Relaxed crystal structures

Sr3Rh3Zn (Cmcm), relaxed in r2SCAN+rVV10:
{"group": "Cmcm", "cell": {"a": 4.312, "b": 10.948, "c": 13.759}, "sites": [["Sr", "4c", 0, 0.0038, 0.25], ["Sr", "8f", 0, 0.2803, 0.606], ["Rh", "4c", 0, 0.3128, 0.25], ["Rh", "8f", 0, 0.4333, 0.0866], ["Zn", "4a", 0, 0, 0]]}

Sr2Rh2Zn (P-3m1), relaxed in r2SCAN+rVV10:
{"group": "P-3m1", "cell": {"a": 4.402, "c": 8.745}, "sites": [["Sr", "2d", "1/3", "2/3", 0.2149], ["Rh", "2d", "1/3", "2/3", 0.5313], ["Zn", "1b", 0, 0, 0.5]]}

SrRhZn (P4/nmm), relaxed in r2SCAN+rVV10:
{"group": "P4/nmm", "origin": 2, "cell": {"a": 4.299, "c": 7.083}, "sites": [["Sr", "2c", 0.25, 0.25, 0.6653], ["Zn", "2a", 0.75, 0.25, 0], ["Rh", "2c", 0.25, 0.25, 0.1912]]}

Sr2Ir2Zn (P-3m1), relaxed in r2SCAN+rVV10:
{"group": "P-3m1", "cell": {"a": 4.415, "c": 8.878}, "sites": [["Sr", "2d", "1/3", "2/3", 0.2089], ["Ir", "2d", "1/3", "2/3", 0.5237], ["Zn", "1b", 0, 0, 0.5]]}

Sr2Ni2Zn (P-3m1), relaxed in r2SCAN+rVV10:
{"group": "P-3m1", "cell": {"a": 4.157, "c": 8.705}, "sites": [["Sr", "2d", "1/3", "2/3", 0.2174], ["Ni", "2d", "1/3", "2/3", 0.5388], ["Zn", "1b", 0, 0, 0.5]]}

NaSr2Ni2Zn (P-3m1), relaxed in r2SCAN+rVV10:
{"group": "P-3m1", "cell": {"a": 4.149, "c": 11.671}, "sites": [["Sr", "2d", "1/3", "2/3", 0.2908], ["Ni", "2d", "1/3", "2/3", 0.5304], ["Zn", "1b", 0, 0, 0.5], ["Na", "1a", 0, 0, 0]]}

NaSr4Ni6Zn2Si (P-3m1), relaxed in r2SCAN+rVV10:
{"group": "P-3m1", "cell": {"a": 4.089, "c": 22.166}, "sites": [["Na", "1a", 0, 0, 0], ["Si", "1b", 0, 0, 0.5], ["Zn", "2c", 0, 0, 0.7331], ["Ni", "2d", "1/3", "2/3", 0.4852], ["Ni", "2d", "1/3", "2/3", 0.7482], ["Ni", "2d", "1/3", "2/3", 0.2811], ["Sr", "2d", "1/3", "2/3", 0.6163], ["Sr", "2d", "1/3", "2/3", 0.1557]]}

NaSr5Ni8Zn2Si2 (P-3m1), relaxed in r2SCAN+rVV10:
{"group": "P-3m1", "cell": {"a": 4.063, "c": 27.433}, "sites": [["Na", "1a", 0, 0, 0], ["Sr", "1b", 0, 0, 0.5], ["Sr", "2d", "1/3", "2/3", 0.689], ["Sr", "2d", "1/3", "2/3", 0.1261], ["Ni", "2c", 0, 0, 0.6066], ["Ni", "2d", "1/3", "2/3", 0.5828], ["Ni", "2d", "1/3", "2/3", 0.7963], ["Ni", "2d", "1/3", "2/3", 0.228], ["Zn", "2c", 0, 0, 0.7835], ["Si", "2d", "1/3", "2/3", 0.4054]]}

NaSr5Ni6Ir2Zn2Si2 (P-3m1), relaxed in r2SCAN+rVV10:
{"group": "P-3m1", "cell": {"a": 4.119, "c": 27.621}, "sites": [["Na", "1a", 0, 0, 0], ["Sr", "1b", 0, 0, 0.5], ["Sr", "2d", "1/3", "2/3", 0.691], ["Sr", "2d", "1/3", "2/3", 0.1243], ["Ir", "2c", 0, 0, 0.6113], ["Ni", "2d", "1/3", "2/3", 0.5806], ["Ni", "2d", "1/3", "2/3", 0.7977], ["Ni", "2d", "1/3", "2/3", 0.2231], ["Zn", "2c", 0, 0, 0.7868], ["Si", "2d", "1/3", "2/3", 0.4027]]}

NaSr6Ni8Ir2Zn3Si2 (P-3m1), relaxed in r2SCAN+rVV10:
{"group": "P-3m1", "cell": {"a": 4.119, "c": 32.668}, "sites": [["Na", "1a", 0, 0, 0], ["Zn", "1b", 0, 0, 0.5], ["Ni", "2d", "1/3", "2/3", 0.4917], ["Sr", "2d", "1/3", "2/3", 0.5792], ["Ir", "2d", "1/3", "2/3", 0.6731], ["Ni", "2c", 0, 0, 0.6469], ["Si", "2d", "1/3", "2/3", 0.3387], ["Sr", "2c", 0, 0, 0.7405], ["Ni", "2c", 0, 0, 0.8309], ["Zn", "2d", "1/3", "2/3", 0.8214], ["Ni", "2d", "1/3", "2/3", 0.187], ["Sr", "2d", "1/3", "2/3", 0.1034]]}

NaSr6Ni8Ir2Zn3Si2 (P21/m), relaxed in r2SCAN+rVV10:
{"group": "P2_1/m", "cell": {"a": 6.644, "b": 4.069, "c": 35.302, "beta": 90.06}, "sites": [["Na", "2e", 0.2481, 0.25, 0.0163], ["Si", "2e", 0.2417, 0.25, 0.1974], ["Zn", "2e", 0.2485, 0.25, 0.362], ["Zn", "2e", 0.2501, 0.25, 0.5199], ["Zn", "2e", 0.2512, 0.25, 0.6781], ["Si", "2e", 0.2584, 0.25, 0.8364], ["Ni", "2e", 0.5534, 0.25, 0.1614], ["Ir", "2e", 0.9332, 0.25, 0.1606], ["Ni", "2e", 0.564, 0.25, 0.3282], ["Ni", "2e", 0.9337, 0.25, 0.3277], ["Ni", "2e", 0.5644, 0.25, 0.4858], ["Ni", "2e", 0.9355, 0.25, 0.4858], ["Ni", "2e", 0.5649, 0.25, 0.6435], ["Ni", "2e", 0.9376, 0.25, 0.6434], ["Ir", "2e", 0.5672, 0.25, 0.8006], ["Ni", "2e", -0.0539, 0.25, 0.8015], ["Sr", "2e", 0.7461, 0.25, 0.0816], ["Sr", "2e", 0.738, 0.25, 0.2429], ["Sr", "2e", 0.7496, 0.25, 0.4025], ["Sr", "2e", 0.7503, 0.25, 0.5603], ["Sr", "2e", 0.7516, 0.25, 0.7176], ["Sr", "2e", 0.7617, 0.25, 0.8792]]}
